Relaxed structures from a DFT study of CH3CHCH3 adsorbed on Al-terminated Al3Ti(110)

They can include metastable forms and reference structures, such as a clean host or a free molecule. Learned potentials proposed many of the starting structures, and made any amorphous part.

A slab (Al66C3H7Ti18), relaxed in rev-vdW-DF2 with the first 48 atoms held:
94
Lattice="10.842 0 0 -2.7105 12.9145 0 0 0 25" pbc="T T F"
Al 1.355 2.152 6
Al 4.066 2.152 6
Al 6.776 2.152 6
Al 9.487 2.152 6
Al -1.355 6.457 6
Al 1.355 6.457 6
Al 4.066 6.457 6
Al 6.776 6.457 6
Al -1.355 10.762 6
Al 1.355 10.762 6
Al 4.066 10.762 6
Al 6.776 10.762 6
Al 0 0 7.355
Ti 2.711 0 7.355
Al 5.421 0 7.355
Ti 8.132 0 7.355
Ti 0 4.305 7.355
Al 2.71 4.305 7.355
Ti 5.421 4.305 7.355
Al 8.132 4.305 7.355
Al 0 8.61 7.355
Ti 2.711 8.61 7.355
Al 5.421 8.61 7.355
Ti 8.131 8.61 7.355
Al 1.355 2.152 8.71
Al 4.066 2.152 8.71
Al 6.776 2.152 8.71
Al 9.487 2.152 8.71
Al -1.355 6.457 8.71
Al 1.355 6.457 8.71
Al 4.066 6.457 8.71
Al 6.776 6.457 8.71
Al -1.355 10.762 8.71
Al 1.355 10.762 8.71
Al 4.066 10.762 8.71
Al 6.776 10.762 8.71
Ti 0 0 10.066
Al 2.711 0 10.066
Ti 5.421 0 10.066
Al 8.132 0 10.066
Al 0 4.305 10.066
Ti 2.71 4.305 10.066
Al 5.421 4.305 10.066
Ti 8.132 4.305 10.066
Ti 0 8.61 10.066
Al 2.711 8.61 10.066
Ti 5.421 8.61 10.066
Al 8.131 8.61 10.066
Al 1.36 2.151 11.407
Al 4.069 2.153 11.41
Al 6.784 2.157 11.409
Al 9.491 2.15 11.406
Al 1.351 6.46 11.406
Al 4.058 6.454 11.41
Al 6.773 6.457 11.409
Al 9.482 6.459 11.409
Al 1.358 10.762 11.369
Al 4.066 10.762 11.405
Al 6.772 10.763 11.368
Al -1.356 10.762 11.488
Ti 2.732 0.003 12.763
Ti 8.136 0.001 12.772
Ti 0 4.306 12.787
Ti 5.421 4.305 12.786
Ti 2.705 8.611 12.771
Ti 8.109 8.604 12.761
Al 5.434 0.021 12.955
Al 2.71 4.302 12.969
Al 8.132 4.31 12.968
Al 5.407 8.591 12.953
Al -0.019 8.655 12.977
Al -2.69 12.871 12.981
Al 6.746 10.744 13.993
Al 1.38 10.788 13.998
Al 1.364 2.132 14.061
Al 4.066 2.147 14.065
Al 6.782 2.155 14.067
Al 9.493 2.153 14.057
Al 1.35 6.46 14.058
Al 4.059 6.459 14.067
Al 6.774 6.463 14.064
Al 9.478 6.478 14.064
Al 4.064 10.762 14.051
Al -1.357 10.756 14.347
C -1.383 10.721 16.392
H 0.089 9.098 16.615
H 8.609 10.058 16.641
H -2.598 12.546 16.586
H -0.845 12.817 16.698
H 0.775 10.736 16.759
C -0.113 10.116 16.989
C -1.655 12.114 16.962
H -0.174 10.059 18.092
H -1.718 12.089 18.066

A slab (Al66C3H7Ti18), relaxed in rev-vdW-DF2 with the first 48 atoms held:
94
Lattice="10.842 0 0 -2.7105 12.9145 0 0 0 25" pbc="T T F"
Al 1.355 2.152 6
Al 4.066 2.152 6
Al 6.776 2.152 6
Al 9.487 2.152 6
Al -1.355 6.457 6
Al 1.355 6.457 6
Al 4.066 6.457 6
Al 6.776 6.457 6
Al -1.355 10.762 6
Al 1.355 10.762 6
Al 4.066 10.762 6
Al 6.776 10.762 6
Al 0 0 7.355
Ti 2.711 0 7.355
Al 5.421 0 7.355
Ti 8.132 0 7.355
Ti 0 4.305 7.355
Al 2.71 4.305 7.355
Ti 5.421 4.305 7.355
Al 8.132 4.305 7.355
Al 0 8.61 7.355
Ti 2.711 8.61 7.355
Al 5.421 8.61 7.355
Ti 8.131 8.61 7.355
Al 1.355 2.152 8.71
Al 4.066 2.152 8.71
Al 6.776 2.152 8.71
Al 9.487 2.152 8.71
Al -1.355 6.457 8.71
Al 1.355 6.457 8.71
Al 4.066 6.457 8.71
Al 6.776 6.457 8.71
Al -1.355 10.762 8.71
Al 1.355 10.762 8.71
Al 4.066 10.762 8.71
Al 6.776 10.762 8.71
Ti 0 0 10.066
Al 2.711 0 10.066
Ti 5.421 0 10.066
Al 8.132 0 10.066
Al 0 4.305 10.066
Ti 2.71 4.305 10.066
Al 5.421 4.305 10.066
Ti 8.132 4.305 10.066
Ti 0 8.61 10.066
Al 2.711 8.61 10.066
Ti 5.421 8.61 10.066
Al 8.131 8.61 10.066
Al 1.351 2.153 11.368
Al 6.779 2.153 11.369
Al 9.486 2.152 11.405
Al -1.348 6.462 11.41
Al 1.36 6.455 11.406
Al 4.07 6.456 11.407
Al 6.78 6.458 11.41
Al -1.359 10.762 11.409
Al 1.351 10.764 11.409
Al 4.061 10.765 11.406
Al 6.768 10.758 11.41
Al 4.065 2.152 11.488
Ti 8.126 0.002 12.771
Ti 0.004 4.306 12.772
Ti 5.442 4.309 12.763
Ti 2.71 8.611 12.788
Ti 8.131 8.61 12.786
Ti -0.022 12.909 12.761
Al 5.402 0.046 12.976
Al 2.73 4.261 12.981
Al 8.144 4.326 12.955
Al 0 8.615 12.968
Al 5.42 8.607 12.969
Al 8.118 12.896 12.953
Al 1.325 2.135 13.993
Al 6.801 2.178 13.998
Al 9.484 2.152 14.051
Al 4.074 6.437 14.061
Al -1.35 6.46 14.067
Al 1.361 6.458 14.057
Al 6.777 6.452 14.065
Al -1.358 10.768 14.064
Al 1.346 10.783 14.064
Al 4.06 10.765 14.058
Al 6.769 10.764 14.067
Al 4.064 2.147 14.347
C 4.035 2.114 16.392
H 5.523 0.506 16.62
H 3.191 1.442 16.64
H 2.801 3.926 16.583
H 4.55 4.217 16.696
H 6.192 2.151 16.764
C 5.31 1.522 16.993
C 3.748 3.505 16.96
H 5.247 1.465 18.096
H 3.684 3.481 18.064

A slab (Al66C3H7Ti18), relaxed in rev-vdW-DF2 with the first 48 atoms held:
94
Lattice="10.842 0 0 -2.7105 12.9145 0 0 0 25" pbc="T T F"
Al 1.355 2.152 6
Al 4.066 2.152 6
Al 6.776 2.152 6
Al 9.487 2.152 6
Al -1.355 6.457 6
Al 1.355 6.457 6
Al 4.066 6.457 6
Al 6.776 6.457 6
Al -1.355 10.762 6
Al 1.355 10.762 6
Al 4.066 10.762 6
Al 6.776 10.762 6
Al 0 0 7.355
Ti 2.711 0 7.355
Al 5.421 0 7.355
Ti 8.132 0 7.355
Ti 0 4.305 7.355
Al 2.71 4.305 7.355
Ti 5.421 4.305 7.355
Al 8.132 4.305 7.355
Al 0 8.61 7.355
Ti 2.711 8.61 7.355
Al 5.421 8.61 7.355
Ti 8.131 8.61 7.355
Al 1.355 2.152 8.71
Al 4.066 2.152 8.71
Al 6.776 2.152 8.71
Al 9.487 2.152 8.71
Al -1.355 6.457 8.71
Al 1.355 6.457 8.71
Al 4.066 6.457 8.71
Al 6.776 6.457 8.71
Al -1.355 10.762 8.71
Al 1.355 10.762 8.71
Al 4.066 10.762 8.71
Al 6.776 10.762 8.71
Ti 0 0 10.066
Al 2.711 0 10.066
Ti 5.421 0 10.066
Al 8.132 0 10.066
Al 0 4.305 10.066
Ti 2.71 4.305 10.066
Al 5.421 4.305 10.066
Ti 8.132 4.305 10.066
Ti 0 8.61 10.066
Al 2.711 8.61 10.066
Ti 5.421 8.61 10.066
Al 8.131 8.61 10.066
Al 9.492 2.149 11.407
Al 1.36 2.151 11.406
Al 4.069 2.153 11.409
Al 6.784 2.156 11.409
Al 1.351 6.46 11.407
Al 4.058 6.454 11.41
Al 6.773 6.457 11.409
Al 9.483 6.459 11.408
Al 1.358 10.762 11.37
Al 4.065 10.762 11.405
Al 6.772 10.762 11.369
Al -1.355 10.761 11.489
Ti 2.732 0.004 12.761
Ti 8.136 0 12.773
Ti 0 4.306 12.787
Ti 5.421 4.305 12.786
Ti 2.705 8.611 12.773
Ti 8.109 8.603 12.758
Al 5.434 0.02 12.953
Al 2.71 4.303 12.968
Al 8.131 4.308 12.967
Al 5.408 8.592 12.955
Al -0.02 8.653 12.975
Al -2.689 12.871 12.986
Al 6.749 10.743 13.997
Al 1.379 10.787 13.999
Al 1.363 2.135 14.059
Al 4.067 2.148 14.063
Al 6.782 2.153 14.067
Al 9.493 2.152 14.058
Al 1.349 6.46 14.058
Al 4.059 6.457 14.067
Al 6.774 6.462 14.062
Al 9.477 6.475 14.061
Al 4.065 10.763 14.052
Al -1.358 10.748 14.352
C -1.334 10.734 16.397
H 8.473 8.806 16.628
H -0.598 12.799 16.577
H -0.343 10.307 16.651
H -2.364 12.643 16.687
H 7.417 10.223 16.791
C 8.432 9.839 17.01
C -1.409 12.157 16.956
H 8.523 9.798 18.112
H -1.349 12.156 18.061

A slab (Al66C3H7Ti18), relaxed in rev-vdW-DF2 with the first 48 atoms held:
94
Lattice="10.842 0 0 -2.7105 12.9145 0 0 0 25" pbc="T T F"
Al 1.355 2.152 6
Al 4.066 2.152 6
Al 6.776 2.152 6
Al 9.487 2.152 6
Al -1.355 6.457 6
Al 1.355 6.457 6
Al 4.066 6.457 6
Al 6.776 6.457 6
Al -1.355 10.762 6
Al 1.355 10.762 6
Al 4.066 10.762 6
Al 6.776 10.762 6
Al 0 0 7.355
Ti 2.711 0 7.355
Al 5.421 0 7.355
Ti 8.132 0 7.355
Ti 0 4.305 7.355
Al 2.71 4.305 7.355
Ti 5.421 4.305 7.355
Al 8.132 4.305 7.355
Al 0 8.61 7.355
Ti 2.711 8.61 7.355
Al 5.421 8.61 7.355
Ti 8.131 8.61 7.355
Al 1.355 2.152 8.71
Al 4.066 2.152 8.71
Al 6.776 2.152 8.71
Al 9.487 2.152 8.71
Al -1.355 6.457 8.71
Al 1.355 6.457 8.71
Al 4.066 6.457 8.71
Al 6.776 6.457 8.71
Al -1.355 10.762 8.71
Al 1.355 10.762 8.71
Al 4.066 10.762 8.71
Al 6.776 10.762 8.71
Ti 0 0 10.066
Al 2.711 0 10.066
Ti 5.421 0 10.066
Al 8.132 0 10.066
Al 0 4.305 10.066
Ti 2.71 4.305 10.066
Al 5.421 4.305 10.066
Ti 8.132 4.305 10.066
Ti 0 8.61 10.066
Al 2.711 8.61 10.066
Ti 5.421 8.61 10.066
Al 8.131 8.61 10.066
Al 4.068 2.152 11.37
Al 6.776 2.153 11.404
Al 9.482 2.152 11.368
Al 1.351 6.456 11.41
Al 4.061 6.454 11.406
Al 6.768 6.461 11.409
Al 9.483 6.459 11.408
Al -1.351 10.764 11.408
Al 1.358 10.761 11.409
Al 4.073 10.758 11.409
Al 6.781 10.766 11.406
Al 1.355 2.153 11.489
Ti 8.136 0 12.773
Ti -0.023 4.312 12.759
Ti 5.415 4.303 12.771
Ti 2.711 8.602 12.786
Ti 8.13 8.616 12.786
Ti 0.021 12.911 12.762
Al 0.02 0.045 12.982
Al 2.691 4.26 12.975
Al 8.117 4.324 12.953
Al 0 8.609 12.97
Al 5.42 8.609 12.965
Al 2.723 12.895 12.955
Al 4.09 2.127 14
Al 9.456 2.172 13.994
Al 6.774 2.153 14.051
Al 1.345 6.435 14.064
Al 4.061 6.451 14.055
Al 6.77 6.458 14.068
Al 9.483 6.455 14.063
Al -1.346 10.785 14.061
Al 1.356 10.765 14.063
Al 4.07 10.759 14.068
Al 6.781 10.766 14.055
Al 1.353 2.161 14.344
C 1.327 2.202 16.389
H 0.188 0.33 16.592
H 0.451 2.83 16.638
H 2.73 3.885 16.601
H 1.95 0.13 16.702
H 3.485 2.279 16.753
C 1.114 0.801 16.964
C 2.571 2.863 16.981
H 1.051 0.827 18.069
H 2.509 2.923 18.084

A slab (Al66C3H7Ti18), relaxed in rev-vdW-DF2 with the first 48 atoms held:
94
Lattice="10.842 0 0 -2.7105 12.9145 0 0 0 25" pbc="T T F"
Al 1.355 2.152 6
Al 4.066 2.152 6
Al 6.776 2.152 6
Al 9.487 2.152 6
Al -1.355 6.457 6
Al 1.355 6.457 6
Al 4.066 6.457 6
Al 6.776 6.457 6
Al -1.355 10.762 6
Al 1.355 10.762 6
Al 4.066 10.762 6
Al 6.776 10.762 6
Al 0 0 7.355
Ti 2.711 0 7.355
Al 5.421 0 7.355
Ti 8.132 0 7.355
Ti 0 4.305 7.355
Al 2.71 4.305 7.355
Ti 5.421 4.305 7.355
Al 8.132 4.305 7.355
Al 0 8.61 7.355
Ti 2.711 8.61 7.355
Al 5.421 8.61 7.355
Ti 8.131 8.61 7.355
Al 1.355 2.152 8.71
Al 4.066 2.152 8.71
Al 6.776 2.152 8.71
Al 9.487 2.152 8.71
Al -1.355 6.457 8.71
Al 1.355 6.457 8.71
Al 4.066 6.457 8.71
Al 6.776 6.457 8.71
Al -1.355 10.762 8.71
Al 1.355 10.762 8.71
Al 4.066 10.762 8.71
Al 6.776 10.762 8.71
Ti 0 0 10.066
Al 2.711 0 10.066
Ti 5.421 0 10.066
Al 8.132 0 10.066
Al 0 4.305 10.066
Ti 2.71 4.305 10.066
Al 5.421 4.305 10.066
Ti 8.132 4.305 10.066
Ti 0 8.61 10.066
Al 2.711 8.61 10.066
Ti 5.421 8.61 10.066
Al 8.131 8.61 10.066
Al 9.492 2.15 11.406
Al 1.36 2.151 11.407
Al 4.069 2.153 11.41
Al 6.784 2.157 11.409
Al 1.351 6.46 11.406
Al 4.058 6.453 11.41
Al 6.773 6.457 11.409
Al 9.482 6.459 11.409
Al 1.358 10.762 11.37
Al 4.066 10.762 11.405
Al 6.772 10.763 11.368
Al -1.356 10.762 11.488
Ti 2.731 0.003 12.763
Ti 8.136 0.001 12.772
Ti 0 4.306 12.787
Ti 5.42 4.305 12.786
Ti 2.705 8.611 12.771
Ti 8.109 8.604 12.76
Al 5.434 0.02 12.955
Al 2.71 4.302 12.968
Al 8.131 4.31 12.968
Al 5.407 8.59 12.953
Al -0.02 8.655 12.976
Al -2.69 12.87 12.982
Al 6.745 10.743 13.993
Al 1.379 10.787 14
Al 1.363 2.133 14.06
Al 4.066 2.147 14.064
Al 6.781 2.154 14.067
Al 9.492 2.153 14.057
Al 1.349 6.46 14.058
Al 4.058 6.458 14.067
Al 6.774 6.463 14.064
Al 9.478 6.478 14.064
Al 4.063 10.762 14.051
Al -1.358 10.754 14.346
C -1.389 10.717 16.391
H -0.045 8.986 16.6
H 8.555 10.12 16.641
H -2.46 12.628 16.594
H -0.692 12.765 16.704
H 0.765 10.564 16.755
C -0.168 10.012 16.982
C -1.552 12.125 16.967
H -0.233 9.953 18.085
H -1.616 12.1 18.071
